Relaxed point defects in HoSeBr (Pmmn)

Each is one defect in a periodic cell, named by the atoms that it adds and removes. Nearby atoms may have rearranged, and its site needn't be the most stable one. Unless it was free, the lattice is the bulk crystal's, which may come from another functional.

One interstitial H atom (Br16HHo16Se16, charge +1), loosely relaxed in r2SCAN+rVV10:
49
Lattice="-8.1375 0 7.9229 -8.1375 0 -7.9229 0 -11.1781 7.9229" pbc="T T T"
Br -11.207 -1.393 -3.102
Br -7.138 -1.391 -3.084
Ho -9.332 -6.986 -1.173
Ho -13.23 -1.407 -1.2
Ho -9.183 -1.386 -1.198
Ho -5.094 -1.388 -1.196
Se -9.171 -4.199 -0.846
Se -5.106 -4.202 -0.842
Se -15.274 -1.439 0.8
Se -11.208 -1.397 0.807
Se -7.139 -1.355 0.803
Se -3.069 -1.397 0.811
Se -11.233 -6.986 0.868
Se -7.147 -6.986 0.877
Ho -7.141 -9.924 1.116
Ho -11.219 -4.173 1.146
Ho -7.14 -4.048 1.122
Ho -3.062 -4.172 1.153
H -7.173 -6.993 2.377
Br -9.151 -9.737 3.027
Br -5.131 -9.737 3.03
Br -9.152 -4.238 3.03
Br -5.129 -4.234 3.034
Br -13.242 -4.207 3.057
Br -1.031 -4.206 3.059
Br -11.152 -6.984 4.849
Br -3.127 -6.987 4.842
Br -11.21 -1.4 4.824
Br -7.14 -1.402 4.838
Br -7.142 -6.987 4.863
Br -15.271 -6.985 5.065
Ho -9.184 -1.409 6.725
Ho -13.078 -6.986 6.758
Ho -9.153 -6.986 6.81
Ho -5.122 -6.987 6.803
Se -13.244 -9.772 7.078
Se -9.173 -9.776 7.079
Se -5.109 -9.778 7.074
Se -1.037 -9.773 7.073
Se -9.173 -4.196 7.078
Se -5.108 -4.196 7.073
Se -11.178 -6.986 8.799
Se -7.135 -6.986 8.785
Ho -11.199 -9.8 9.076
Ho -7.138 -9.765 9.077
Ho -3.08 -9.799 9.068
Ho -7.139 -4.207 9.076
Br -9.17 -9.766 10.982
Br -5.103 -9.764 10.98

One interstitial H atom (Br16HHo16Se16, charge -1), loosely relaxed in r2SCAN+rVV10:
49
Lattice="-8.1375 0 7.9229 -8.1375 0 -7.9229 0 -11.1781 7.9229" pbc="T T T"
Br -11.232 -1.455 -3.096
Br -7.079 -1.454 -3.101
Ho -9.154 -1.432 -1.216
Ho -9.156 -7.013 -1.135
Ho -13.195 -1.345 -1.132
Ho -5.111 -1.346 -1.139
Se -9.155 -4.224 -0.885
Se -5.091 -4.149 -0.862
Se -11.181 -6.958 0.836
Se -7.127 -6.956 0.833
Se -11.152 -1.36 0.803
Se -7.155 -1.357 0.797
Se -15.237 -1.353 0.853
Se -3.072 -1.355 0.851
Ho -7.063 -9.739 1.139
Ho -11.179 -4.144 1.101
Ho -7.133 -4.142 1.102
Ho -3.078 -4.135 1.147
Br -9.154 -9.758 2.994
Br -4.974 -9.788 2.968
Br -13.176 -4.167 3.044
Br -9.155 -4.183 3.019
Br -5.133 -4.159 3.043
Br -1.017 -4.17 3.044
Br -15.28 -6.991 4.856
Br -3.03 -6.978 4.852
Br -11.191 -1.46 4.912
Br -7.115 -1.459 4.917
Br -11.076 -6.951 5.021
Br -7.236 -6.947 5.024
Se -9.161 -9.903 6.719
Ho -13.224 -6.954 6.746
Ho -5.084 -6.952 6.745
Ho -9.153 -1.416 6.811
Se -1.015 -9.792 7.083
Se -13.171 -9.742 7.067
Se -5.141 -9.743 7.067
Se -9.154 -4.222 7.136
Se -5.081 -4.15 7.059
Ho -9.157 -7.117 7.16
H -9.144 -8.487 8.891
Se -11.403 -6.891 8.872
Se -6.906 -6.889 8.865
Ho -10.958 -9.66 8.996
Ho -7.349 -9.66 8.992
Ho -3.105 -9.74 9.057
Ho -7.096 -4.134 9.071
Br -5.196 -9.786 10.884
Br -9.153 -10.185 11.052

One interstitial H atom (Br16HHo16Se16, charge -3), loosely relaxed in r2SCAN+rVV10:
49
Lattice="-8.1375 0 7.9229 -8.1375 0 -7.9229 0 -11.1781 7.9229" pbc="T T T"
Br -11.244 -1.492 -3.067
Br -7.092 -1.491 -3.064
Ho -9.174 -1.399 -1.151
Ho -9.16 -7.012 -1.101
Ho -13.207 -1.361 -1.06
Ho -5.11 -1.349 -1.106
Se -9.162 -4.224 -0.908
Se -5.088 -4.156 -0.897
Se -7.142 -1.367 0.828
Se -11.17 -6.968 0.877
Se -7.142 -6.955 0.864
Se -11.158 -1.363 0.884
Se -3.084 -1.356 0.876
Ho -11.194 -4.138 1.041
Se -15.252 -1.359 0.951
Ho -7.039 -9.768 1.068
Ho -3.053 -4.17 1.071
Ho -7.126 -4.148 1.074
Br -4.985 -9.809 2.923
Br -9.143 -9.76 2.969
Br -1.012 -4.182 2.985
Br -13.183 -4.133 2.982
Br -9.157 -4.148 2.99
Br -5.132 -4.143 3.016
Br -15.255 -6.967 4.912
Br -3.062 -7.015 4.908
Br -11.173 -1.411 4.944
Br -7.112 -1.383 4.942
Br -7.222 -6.965 5.026
Br -11.088 -6.895 5.027
Se -9.171 -9.904 6.679
Ho -13.187 -6.99 6.832
Ho -5.133 -6.946 6.834
Ho -9.135 -1.451 6.883
Se -13.153 -9.755 7.013
Se -5.14 -9.749 7.045
Se -5.073 -4.16 6.999
Se -1.013 -9.795 7.06
Se -9.147 -4.226 7.069
Ho -9.166 -7.114 7.205
H -9.142 -8.472 8.805
Ho -10.959 -9.659 8.893
Ho -7.354 -9.646 8.913
Ho -7.098 -4.162 8.945
Ho -3.099 -9.749 9.036
Se -11.415 -6.892 8.979
Se -6.91 -6.908 8.987
Br -5.178 -9.79 10.867
Br -9.148 -10.096 11.013

One interstitial H atom (Br16HHo16Se16, charge -2, atomic moments summing to 0.7 μB), loosely relaxed in r2SCAN+rVV10:
49
Lattice="-8.1375 0 7.9229 -8.1375 0 -7.9229 0 -11.1781 7.9229" pbc="T T T"
Br -11.234 -1.472 -3.083
Br -7.086 -1.47 -3.081
Ho -9.158 -1.411 -1.174
Ho -9.16 -7.01 -1.121
Ho -13.191 -1.351 -1.103
Ho -5.11 -1.343 -1.123
Se -9.161 -4.223 -0.901
Se -5.092 -4.151 -0.884
Se -7.133 -6.957 0.841
Se -11.158 -1.365 0.847
Se -7.14 -1.37 0.818
Se -11.17 -6.964 0.859
Se -15.238 -1.355 0.891
Se -3.076 -1.357 0.862
Ho -7.056 -9.75 1.113
Ho -3.074 -4.155 1.115
Ho -11.19 -4.143 1.064
Ho -7.132 -4.143 1.082
Br -4.973 -9.801 2.939
Br -9.152 -9.755 2.981
Br -9.158 -4.168 2.994
Br -1.016 -4.172 3.015
Br -13.176 -4.138 3.011
Br -5.138 -4.148 3.032
Br -15.266 -6.985 4.883
Br -3.053 -6.998 4.882
Br -11.183 -1.441 4.928
Br -7.112 -1.424 4.934
Br -11.076 -6.928 5.033
Br -7.23 -6.946 5.033
Se -9.171 -9.906 6.692
Ho -13.203 -6.964 6.783
Ho -5.111 -6.952 6.797
Ho -9.147 -1.435 6.846
Se -13.17 -9.743 7.042
Se -5.138 -9.744 7.044
Se -5.082 -4.151 7.023
Se -1.015 -9.796 7.076
Se -9.155 -4.221 7.112
Ho -9.151 -7.124 7.2
Ho -10.951 -9.661 8.933
Ho -7.35 -9.657 8.933
H -9.155 -8.472 8.873
Se -11.413 -6.893 8.928
Se -6.893 -6.902 8.948
Ho -3.11 -9.744 9.044
Ho -7.098 -4.16 9.01
Br -5.188 -9.793 10.872
Br -9.148 -10.136 11.022

One interstitial H atom (Br32HHo32Se32, atomic moments summing to 0.6 μB), relaxed in r2SCAN+rVV10:
97
Lattice="0 0 15.8458 -8.1375 11.1781 7.9229 -8.1375 -11.1781 7.9229" pbc="T T T"
Br -3.06 -1.404 4.86
Ho -5.089 -6.982 6.777
Ho -5.088 -1.385 6.774
Ho -5.092 4.206 6.759
Se -1.019 1.346 6.87
Se -5.094 -4.187 7.078
Se -5.072 1.41 7.079
Se -3.045 -1.389 8.741
Se -7.117 -6.977 8.772
Se -7.116 -1.389 8.766
Se -7.119 4.196 8.761
Se -3.139 4.23 8.83
Ho -2.983 1.429 9.039
Ho -7.122 -9.771 9.067
Ho -7.125 -4.183 9.071
Ho -3.062 -4.181 9.065
Ho -7.112 1.402 9.07
Ho -7.117 6.992 9.067
Br -5.042 1.372 10.937
Br -9.156 -9.761 10.969
Br -9.156 -4.18 10.977
Br -5.09 -4.19 10.976
Br -1.019 1.201 11.02
Br -9.157 1.385 10.973
Br -9.156 6.977 10.966
Br -5.096 6.998 10.987
Br -11.185 -1.396 12.803
Br -7.125 -1.396 12.803
Br -3.066 -1.431 12.811
Br -11.193 4.168 12.794
Br -7.116 4.168 12.794
Br -3.042 4.175 12.8
Br -11.141 -6.948 12.861
Br -7.171 -6.947 12.861
Ho -5.082 -6.972 14.683
Ho -13.219 -1.39 14.71
Ho -9.155 -1.401 14.709
Ho -5.091 -1.39 14.71
Ho -1.018 -1.394 14.702
Ho -9.154 4.17 14.694
Ho -5.082 4.196 14.7
Ho -9.155 9.713 14.681
Ho -9.155 -7.002 14.848
Se -13.215 -4.178 15.011
Se -9.157 -4.193 15.038
Se -5.098 -4.179 15.011
Se -13.222 1.403 15.006
Se -9.156 1.39 15.008
Se -5.09 1.403 15.006
Se -9.156 6.956 15.001
H -9.158 -8.524 16.597
Se -15.259 -1.389 16.692
Se -11.186 -1.377 16.701
Se -7.124 -1.378 16.701
Se -3.051 -1.389 16.693
Se -11.189 4.2 16.685
Se -7.12 4.2 16.685
Se -7.128 9.788 16.663
Se -7.035 -6.948 16.753
Ho -7.194 -9.749 16.962
Ho -11.195 -4.153 17.017
Ho -7.118 -4.153 17.017
Ho -3.059 -4.186 16.99
Ho -11.191 1.414 16.997
Ho -7.122 1.414 16.997
Ho -3.053 1.407 16.99
Ho -7.113 6.997 16.988
Br -9.156 -4.184 18.919
Br -5.08 -4.181 18.911
Br -13.228 1.424 18.898
Br -9.156 1.413 18.902
Br -5.084 1.423 18.898
Br -9.156 6.994 18.885
Br -7.13 -7.003 20.722
Br -15.25 -1.404 20.706
Br -11.182 -1.382 20.716
Br -7.127 -1.382 20.716
Br -11.185 4.211 20.711
Br -7.127 4.21 20.71
Br -7.107 9.748 20.734
Ho -9.154 -6.98 22.634
Ho -13.221 -1.385 22.62
Ho -9.154 -1.387 22.626
Ho -9.155 4.194 22.626
Se -9.156 -9.775 22.926
Se -13.218 -4.187 22.923
Se -9.156 -4.184 22.926
Se -13.241 1.41 22.925
Se -9.157 1.403 22.925
Se -9.157 6.99 22.932
Se -11.192 -6.977 24.618
Se -11.193 -1.389 24.611
Se -11.192 4.196 24.606
Ho -11.187 -4.183 24.916
Ho -11.202 1.402 24.916
Br -13.221 -4.19 26.822
Br -13.271 1.372 26.783

One interstitial Be atom (BeBr16Ho16Se16, charge +2), relaxed in r2SCAN+rVV10:
49
Lattice="-8.1375 0 7.9229 -8.1375 0 -7.9229 0 -11.1781 7.9229" pbc="T T T"
Br -11.2 -1.459 -3.078
Br -7.105 -1.308 -3.073
Ho -13.22 -1.404 -1.169
Ho -9.153 -1.381 -1.196
Ho -5.084 -1.361 -1.162
Ho -9.182 -6.97 -1.139
Se -5.085 -4.173 -0.854
Se -9.174 -4.183 -0.842
Se -7.009 -6.971 0.798
Se -15.254 -1.388 0.841
Se -11.185 -1.387 0.839
Se -7.123 -1.375 0.841
Se -3.047 -1.374 0.846
Se -11.135 -6.97 0.906
Ho -7.179 -9.845 1.069
Ho -7.176 -4.098 1.07
Ho -2.993 -4.097 1.068
Ho -11.195 -4.177 1.206
Be -5.085 -6.972 1.936
Br -5.085 -9.016 2.964
Br -5.082 -4.926 2.967
Br -1.071 -4.202 3.049
Br -9.096 -9.746 3.053
Br -13.22 -4.151 3.108
Br -9.097 -4.203 3.051
Br -15.343 -6.97 4.815
Br -11.101 -6.972 4.813
Br -7.11 -1.452 4.85
Br -11.202 -1.301 4.851
Br -7.12 -6.973 4.964
Br -3.047 -6.975 4.964
Ho -13.22 -6.973 6.523
Ho -9.154 -1.38 6.731
Ho -9.122 -6.971 6.781
Ho -5.081 -6.973 6.909
Se -13.224 -9.77 7.07
Se -9.13 -9.757 7.08
Se -5.086 -9.755 7.14
Se -1.04 -9.756 7.081
Se -9.131 -4.184 7.079
Se -5.084 -4.189 7.132
Se -11.297 -6.971 8.721
Se -7.169 -6.971 8.825
Ho -11.129 -9.843 8.991
Ho -7.114 -9.763 9.134
Ho -3.057 -9.761 9.133
Ho -7.111 -4.179 9.128
Br -5.084 -9.786 11.033
Br -9.211 -9.74 10.976

One interstitial Be atom (BeBr16Ho16Se16), loosely relaxed in r2SCAN+rVV10:
49
Lattice="-8.1375 0 7.9229 -8.1375 0 -7.9229 0 -11.1781 7.9229" pbc="T T T"
Br -11.162 -1.456 -3.04
Br -7.138 -1.401 -3.008
Ho -9.189 -6.982 -1.111
Ho -13.267 -1.415 -1.139
Ho -9.193 -1.404 -1.099
Ho -5.105 -1.445 -1.102
Se -9.129 -4.213 -0.786
Se -5.084 -4.209 -0.842
Ho -7.043 -9.904 0.667
Se -11.171 -6.995 0.903
Se -15.318 -1.423 0.879
Se -11.247 -1.387 0.896
Se -7.133 -1.389 0.886
Se -3.057 -1.383 0.896
Se -7.15 -7.043 1.036
Ho -3.002 -4.191 1.086
Ho -11.201 -4.154 1.167
Ho -7.077 -4.152 1.185
Br -8.885 -9.592 3.004
Br -5.368 -9.588 2.978
Be -7.166 -8.161 2.998
Br -13.262 -4.219 3.027
Br -5.045 -4.192 3.049
Br -0.988 -4.249 2.993
Br -9.156 -4.18 3.062
Br -7.147 -6.934 4.769
Br -3.067 -7.008 4.918
Br -11.207 -6.941 4.934
Br -7.137 -1.383 4.856
Br -11.243 -1.349 4.875
Br -15.25 -6.966 4.98
Ho -9.19 -1.457 6.774
Se -13.044 -9.81 6.859
Se -1.097 -9.781 6.944
Ho -13.227 -7.019 6.895
Ho -9.31 -6.994 6.935
Ho -5.039 -6.976 6.892
Se -9.091 -9.789 7.028
Se -9.124 -4.221 6.994
Se -5.033 -4.224 7.031
Se -5.094 -9.784 7.066
Se -7.144 -7.002 8.761
Ho -11.146 -9.755 8.923
Se -11.271 -6.987 8.931
Ho -3.063 -9.809 8.986
Ho -7.102 -4.184 8.974
Ho -7.112 -9.779 9.084
Br -9.203 -9.768 10.927
Br -5.034 -9.742 10.954

One interstitial Be atom (BeBr16Ho16Se16, charge +1, atomic moments summing to 0.6 μB), loosely relaxed in r2SCAN+rVV10:
49
Lattice="-8.1375 0 7.9229 -8.1375 0 -7.9229 0 -11.1781 7.9229" pbc="T T T"
Br -11.147 -1.432 -3.065
Br -7.127 -1.378 -3.025
Ho -13.234 -1.436 -1.198
Ho -9.188 -6.982 -1.117
Ho -9.162 -1.426 -1.127
Ho -5.1 -1.436 -1.117
Se -9.136 -4.214 -0.782
Se -5.096 -4.209 -0.807
Ho -7.088 -9.914 0.687
Se -15.282 -1.435 0.828
Se -11.169 -6.994 0.906
Se -11.23 -1.391 0.854
Se -7.129 -1.384 0.877
Se -3.034 -1.383 0.874
Se -7.138 -7.043 1.022
Ho -3.03 -4.175 1.14
Ho -11.202 -4.168 1.185
Ho -7.105 -4.136 1.202
Br -8.881 -9.574 3.008
Br -5.37 -9.563 2.995
Be -7.159 -8.135 2.998
Br -13.256 -4.209 3.047
Br -0.993 -4.23 3.026
Br -9.167 -4.193 3.083
Br -5.059 -4.209 3.068
Br -7.135 -6.906 4.764
Br -7.135 -1.4 4.834
Br -11.206 -6.966 4.914
Br -3.056 -6.992 4.902
Br -11.249 -1.362 4.854
Br -15.258 -6.977 4.966
Ho -9.186 -1.449 6.727
Ho -13.219 -6.995 6.847
Se -13.079 -9.806 6.911
Se -1.118 -9.791 6.945
Ho -9.269 -6.995 6.887
Ho -5.009 -6.992 6.877
Se -9.159 -4.225 7.043
Se -9.13 -9.79 7.065
Se -5.1 -9.787 7.08
Se -5.059 -4.227 7.06
Se -7.128 -6.999 8.731
Se -11.228 -6.996 8.871
Ho -11.158 -9.785 8.985
Ho -3.072 -9.8 9.001
Ho -7.117 -4.2 9.027
Ho -7.12 -9.782 9.105
Br -9.202 -9.764 10.958
Br -5.038 -9.758 10.962

One interstitial Li atom (Br32Ho32LiSe32, charge +1), relaxed in r2SCAN+rVV10:
97
Lattice="0 0 15.8458 -8.1375 11.1781 7.9229 -8.1375 -11.1781 7.9229" pbc="T T T"
Br -3.045 -1.389 4.859
Ho -5.086 -6.986 6.736
Ho -5.086 -1.385 6.747
Ho -1.008 -1.383 6.757
Ho -5.086 4.192 6.756
Se -5.088 -4.19 7.067
Se -5.087 1.4 7.075
Se -5.087 6.985 7.075
Se -7.095 -6.987 8.79
Se -7.115 -1.394 8.753
Se -3.056 -1.394 8.752
Se -7.112 4.191 8.757
Se -3.058 4.191 8.755
Ho -7.155 -9.821 9.014
Ho -7.155 -4.153 9.013
Ho -7.117 1.403 9.07
Ho -3.057 1.403 9.07
Ho -7.117 6.979 9.07
Li -5.092 -6.984 10.727
Br -9.137 -9.767 10.959
Br -5.087 -4.328 10.958
Br -9.137 -4.205 10.958
Br -9.142 1.387 10.981
Br -5.087 1.397 10.973
Br -1.031 1.388 10.981
Br -9.142 6.997 10.982
Br -5.086 6.987 10.973
Br -11.171 -6.986 12.791
Br -7.074 -6.986 12.811
Br -11.182 -1.405 12.782
Br -7.107 -1.424 12.782
Br -3.065 -1.424 12.782
Br -11.174 4.192 12.804
Br -7.128 4.192 12.799
Ho -9.169 -6.986 14.717
Ho -13.223 -1.408 14.67
Ho -9.146 -1.41 14.68
Ho -5.085 -1.397 14.702
Ho -1.026 -1.411 14.68
Ho -9.135 4.192 14.7
Ho -5.087 4.193 14.694
Ho -5.085 -6.985 14.821
Se -9.155 -9.774 15.003
Se -9.155 -4.197 15.003
Se -5.086 -4.195 15.023
Se -13.225 1.397 14.991
Se -9.145 1.4 14.983
Se -5.088 1.4 15
Se -1.03 1.4 14.983
Se -9.145 6.985 14.982
Se -5.087 6.985 15
Se -7.149 -6.986 16.722
Se -15.253 -1.402 16.676
Se -11.194 -1.402 16.676
Se -7.126 -1.394 16.682
Se -3.045 -1.394 16.682
Se -11.215 4.191 16.713
Se -7.122 4.192 16.688
Se -7.126 9.778 16.681
Ho -11.158 1.358 16.936
Ho -11.158 7.025 16.935
Ho -7.13 -9.791 17.01
Ho -11.194 -4.199 16.993
Ho -7.13 -4.181 17.01
Ho -3.043 -4.181 17.011
Ho -7.114 1.396 16.993
Ho -3.061 1.396 16.993
Ho -7.114 6.988 16.992
Br -9.168 -4.182 18.903
Br -5.087 -4.186 18.905
Br -9.175 1.411 18.881
Br -5.087 1.405 18.899
Br -13.224 1.534 18.881
Br -9.175 6.974 18.88
Br -5.087 6.98 18.898
Br -11.182 -6.987 20.722
Br -7.136 -6.987 20.726
Br -15.244 -1.37 20.705
Br -11.203 -1.37 20.704
Br -7.128 -1.389 20.704
Br -11.234 4.192 20.734
Br -7.137 4.192 20.713
Br -7.128 9.773 20.704
Ho -9.174 -6.986 22.623
Ho -13.223 -1.396 22.625
Ho -9.163 -1.383 22.602
Ho -9.138 4.193 22.639
Se -9.167 -4.193 22.905
Se -13.224 1.402 22.946
Se -9.156 1.404 22.926
Se -9.156 6.982 22.927
Se -11.187 -6.986 24.61
Se -11.183 -1.401 24.604
Se -11.158 4.192 24.645
Ho -11.199 -4.19 24.915
Ho -11.181 1.386 24.934
Br -13.224 1.392 26.828

One interstitial Al atom (AlBr16Ho16Se16, charge +3), relaxed in r2SCAN+rVV10:
49
Lattice="-8.1375 0 7.9229 -8.1375 0 -7.9229 0 -11.1781 7.9229" pbc="T T T"
Br -11.218 -1.468 -3.098
Br -7.09 -1.332 -3.097
Ho -9.219 -6.988 -1.18
Ho -13.221 -1.415 -1.174
Ho -9.153 -1.399 -1.245
Ho -5.084 -1.384 -1.174
Se -9.178 -4.21 -0.846
Se -5.085 -4.211 -0.785
Se -15.271 -1.427 0.822
Se -11.168 -1.426 0.818
Se -7.136 -1.368 0.819
Se -3.034 -1.37 0.822
Se -11.115 -6.987 0.901
Se -7.049 -6.985 0.923
Ho -7.224 -9.918 1.075
Ho -7.222 -4.056 1.073
Ho -2.948 -4.058 1.07
Ho -11.207 -4.198 1.22
Al -5.085 -6.987 2.255
Br -9.111 -9.753 3.072
Br -5.082 -9.261 3.089
Br -5.083 -4.714 3.089
Br -13.221 -4.193 3.123
Br -9.111 -4.223 3.068
Br -1.057 -4.223 3.066
Br -7.093 -1.461 4.83
Br -11.215 -1.326 4.829
Br -15.317 -6.988 4.862
Br -11.128 -6.986 4.857
Br -7.066 -6.986 4.917
Br -3.096 -6.987 4.919
Ho -13.22 -6.989 6.585
Ho -9.083 -6.988 6.735
Ho -9.154 -1.398 6.685
Ho -5.078 -6.988 6.961
Se -13.225 -9.766 7.14
Se -9.129 -9.766 7.07
Se -5.086 -9.772 7.136
Se -1.041 -9.766 7.076
Se -9.128 -4.21 7.074
Se -5.084 -4.203 7.133
Se -11.258 -6.988 8.846
Se -7.188 -6.987 8.816
Ho -11.083 -9.916 8.992
Ho -7.105 -9.776 9.142
Ho -3.067 -9.775 9.142
Ho -7.099 -4.2 9.141
Br -5.086 -9.782 11.042
Br -9.196 -9.748 10.992

One interstitial Al atom (AlBr16Ho16Se16, charge +2, atomic moments summing to 0.6 μB), loosely relaxed in r2SCAN+rVV10:
49
Lattice="-8.1375 0 7.9229 -8.1375 0 -7.9229 0 -11.1781 7.9229" pbc="T T T"
Br -11.2 -1.44 -3.097
Br -7.106 -1.357 -3.096
Ho -13.22 -1.423 -1.189
Ho -9.152 -1.399 -1.224
Ho -5.084 -1.375 -1.188
Ho -9.184 -6.988 -1.131
Se -9.176 -4.21 -0.86
Se -5.087 -4.192 -0.855
Se -15.265 -1.42 0.805
Se -11.175 -1.419 0.807
Se -7.129 -1.375 0.807
Se -3.04 -1.376 0.807
Se -11.129 -6.987 0.911
Se -7.006 -6.988 0.949
Ho -7.178 -9.884 1.059
Ho -7.175 -4.088 1.064
Ho -2.993 -4.09 1.057
Ho -11.194 -4.19 1.197
Al -5.088 -6.988 2.636
Br -9.109 -9.768 3.045
Br -5.089 -9.648 3.023
Br -5.079 -4.326 3.023
Br -9.107 -4.216 3.047
Br -1.06 -4.208 3.042
Br -13.221 -4.194 3.092
Br -11.201 -1.359 4.826
Br -7.107 -1.434 4.828
Br -15.308 -6.983 4.889
Br -11.137 -6.992 4.884
Br -7.058 -6.99 4.919
Br -3.104 -6.985 4.924
Ho -13.219 -6.988 6.673
Ho -9.153 -1.398 6.7
Ho -9.12 -6.988 6.786
Ho -5.081 -6.988 6.953
Se -13.223 -9.785 7.069
Se -9.131 -9.766 7.06
Se -5.087 -9.767 7.122
Se -1.042 -9.767 7.059
Se -9.127 -4.21 7.058
Se -5.083 -4.209 7.12
Se -7.175 -6.986 8.828
Se -11.3 -6.985 8.874
Ho -11.131 -9.884 8.985
Ho -7.117 -9.782 9.12
Ho -3.057 -9.784 9.118
Ho -7.113 -4.19 9.117
Br -9.2 -9.759 10.97
Br -5.085 -9.781 11.013

One interstitial Al atom (AlBr32Ho32Se32, charge +1), relaxed in r2SCAN+rVV10:
97
Lattice="0 0 15.8458 -8.1375 11.1781 7.9229 -8.1375 -11.1781 7.9229" pbc="T T T"
Br -3.036 -1.371 4.863
Ho -5.086 -6.988 6.698
Ho -5.084 -1.377 6.744
Ho -1.003 -1.375 6.771
Ho -5.083 4.191 6.8
Se -5.086 -4.189 7.039
Se -5.086 1.401 7.111
Se -5.086 6.98 7.111
Se -7.116 -1.384 8.749
Se -3.052 -1.385 8.748
Se -7.12 9.768 8.747
Se -7.078 -6.987 8.762
Se -7.074 4.192 8.85
Se -3.094 4.191 8.852
Ho -7.153 -4.136 8.987
Ho -3.018 -4.136 8.985
Ho -7.113 1.395 9.111
Ho -3.058 1.394 9.11
Ho -7.113 6.989 9.11
Al -5.088 -6.987 10.825
Br -5.085 -4.022 10.927
Br -9.118 -9.75 10.961
Br -9.115 -4.226 10.96
Br -9.14 1.367 11.02
Br -5.084 1.36 11.015
Br -1.03 1.368 11.019
Br -9.141 7.014 11.019
Br -11.174 -1.424 12.787
Br -7.106 -1.419 12.808
Br -3.068 -1.418 12.807
Br -11.161 4.19 12.774
Br -7.105 4.19 12.792
Br -3.066 4.191 12.79
Br -11.163 -6.987 12.851
Br -7.131 -6.988 12.967
Ho -13.224 -1.42 14.667
Ho -9.142 -1.421 14.696
Ho -5.086 -1.402 14.73
Ho -9.121 4.19 14.677
Ho -5.084 4.191 14.722
Ho -9.205 -6.987 14.834
Se -13.226 1.393 14.964
Se -9.129 1.393 14.98
Se -5.088 1.395 15.027
Se -1.046 1.392 14.979
Se -9.126 6.989 14.977
Se -5.085 6.987 15.026
Se -9.15 -9.775 15.052
Se -9.151 -4.199 15.053
Se -5.087 -4.198 15.062
Se -11.191 -1.411 16.672
Se -7.129 -1.39 16.708
Se -3.043 -1.389 16.706
Se -11.232 4.192 16.687
Se -7.133 4.191 16.697
Se -7.127 9.773 16.706
Se -7.153 -6.987 16.822
Ho -15.292 1.34 16.912
Ho -11.159 1.34 16.912
Ho -11.196 -4.189 17.033
Ho -7.12 1.398 17.015
Ho -3.056 1.398 17.013
Ho -7.117 6.985 17.013
Ho -7.124 -4.176 17.055
Ho -3.048 -4.175 17.054
Br -13.223 -4.156 18.938
Br -9.169 -4.164 18.942
Br -13.225 1.214 18.85
Br -9.195 1.431 18.885
Br -5.087 1.414 18.917
Br -9.193 6.954 18.881
Br -5.086 6.968 18.917
Br -5.085 -4.172 18.953
Br -7.148 -6.987 20.697
Br -15.241 -1.379 20.73
Br -11.201 -1.38 20.731
Br -7.134 -1.371 20.709
Br -7.135 9.754 20.708
Br -7.144 4.192 20.776
Br -11.177 4.194 20.89
Ho -9.188 -6.988 22.599
Ho -9.165 -1.376 22.618
Ho -9.168 9.757 22.616
Ho -13.221 -1.394 22.653
Ho -13.221 4.191 22.842
Ho -9.104 4.19 22.757
Se -9.183 -4.19 22.902
Se -13.222 1.402 22.985
Se -9.157 1.402 22.976
Se -9.158 6.978 22.976
Se -11.175 -6.986 24.621
Se -11.178 -1.405 24.631
Se -11.154 4.192 24.747
Ho -11.192 -4.193 24.937
Ho -15.261 1.38 24.977
Ho -11.184 1.381 24.978
Br -13.223 1.376 26.876

One interstitial B atom (BBr16Ho16Se16, charge +3), loosely relaxed in r2SCAN+rVV10:
49
Lattice="-8.1375 0 7.9229 -8.1375 0 -7.9229 0 -11.1781 7.9229" pbc="T T T"
Br -7.11 -1.368 -3.1
Br -11.224 -1.332 -3.019
Ho -9.217 -7.042 -1.201
Ho -9.123 -1.497 -1.198
Ho -5.083 -1.368 -1.193
Ho -13.217 -1.542 -1.124
Se -5.081 -4.14 -0.778
Se -9.085 -4.283 -0.73
Se -6.849 -7.044 0.77
Se -15.255 -1.458 0.848
Se -11.182 -1.462 0.848
Se -7.115 -1.393 0.826
Se -3.057 -1.395 0.833
B -5.08 -8.11 0.867
Se -11.137 -7.026 0.854
Ho -7.372 -9.973 1.149
Ho -11.159 -4.265 1.25
Ho -7.082 -4.097 1.268
Ho -3.084 -4.096 1.267
Br -5.09 -9.197 2.792
Br -9.203 -9.776 3.099
Br -13.219 -4.277 3.15
Br -9.115 -4.201 3.132
Br -1.051 -4.204 3.132
Br -5.082 -4.244 3.163
Br -15.405 -7.028 4.727
Br -11.037 -7.027 4.725
Br -11.195 -1.357 4.825
Br -7.099 -6.969 4.881
Br -3.066 -6.969 4.872
Br -7.082 -1.336 4.911
Ho -13.221 -6.698 6.251
Ho -9.091 -7.042 6.725
Ho -9.182 -1.496 6.731
Ho -5.079 -6.995 6.821
Se -9.113 -9.828 7.067
Se -5.083 -9.773 7.065
Se -1.06 -9.828 7.063
Se -9.221 -4.282 7.19
Se -5.082 -4.225 7.174
Se -13.219 -9.525 7.258
Se -11.457 -7.051 8.705
Se -7.162 -7.024 8.771
Ho -10.935 -9.979 9.077
Ho -7.057 -9.806 9.093
Ho -3.11 -9.806 9.089
Ho -7.145 -4.265 9.172
Br -9.1 -9.765 11.024
Br -5.081 -9.77 11.037
